Computed properties of Al3GaS2Te4 (P1)

This crystal was built from Ga2STe2 (Imm2; itself a constructed crystal) by replacing 75% of the Ga by Al in an ordered pattern.

Our DFT code relaxed the cell in r2SCAN, with our DFT code's soft PAW datasets, plane waves to 500 eV, Gaussian smearing of 0.02 eV. That geometry also served for the hybrid HSE06 (our DFT code). A copy was also relaxed with PBEsol (our DFT code).

Computing times, on virtual CPUs of a shared AMD EPYC server
Method | k-points | One run
r2SCAN (our DFT code) | 4×4×4 | 2 min on 1 CPU
PBEsol (our DFT code) | 4×4×4 | 62 s on 1 CPU
r2SCAN (our DFT code, second run) | 4×4×4 | 60 s on 1 CPU
DD-RSH-CAM (VASP) | 2×2×2 | not given
HSE06 (our DFT code) | 2×2×2 | 55 s on 1 CPU
One run is the wall time to compute the 10-atom cell from scratch, at fixed geometry with those k-points, plus any analysis of its bands, orbitals and charges, which differs between methods. One run of DD-RSH-CAM (VASP) leaves out the run for its permittivity.

Spin-orbit coupling is left out of the properties listed below, though the crystal holds Te. The formation energy's elemental references include the S8 molecule.

The crystal is triclinic, P1 (No. 1), with a = 7.026 Å, b = 7.027 Å, c = 7.223 Å, α = 100.1°, β = 100.1°, γ = 118.1°. Its sites are S (0.106, 0.107, 0.892), (0.606, 0.606, 0.395); Al (0.350, 0.650, 0.500), (0.850, 0.149, 0.000), (0.649, 0.350, 0.500); Ga (0.150, 0.848, 0.002); Te (0.266, 0.951, 0.393), (0.765, 0.449, 0.891), (0.451, 0.766, 0.892), (0.950, 0.267, 0.391). Al has 1 S at 2.20 and 3 Te at 2.65 to 2.67 Å; Ga has 1 S at 2.23 and 3 Te at 2.65 to 2.67 Å.

At 0 K, r2SCAN finds no imaginary vibration at the zone centre.

Property | r2SCAN | HSE06 | PBEsol
Band gap (eV) | 2.25 | 2.76 | 1.74
Formation energy (eV/atom) | −0.702 | n/a | −0.529
Volume per atom (Å³) | 29.55 | n/a | 28.28
Mean static permittivity | 9.2 | n/a | 10.7
Bulk modulus (GPa) | n/a | n/a | 25
Harmonic-mean electron mass (m_e) | 0.380 | n/a | 0.344

In r2SCAN the gap is indirect; the valence edge is mainly S p and Te p; the conduction edge is mainly Ga s and Te p.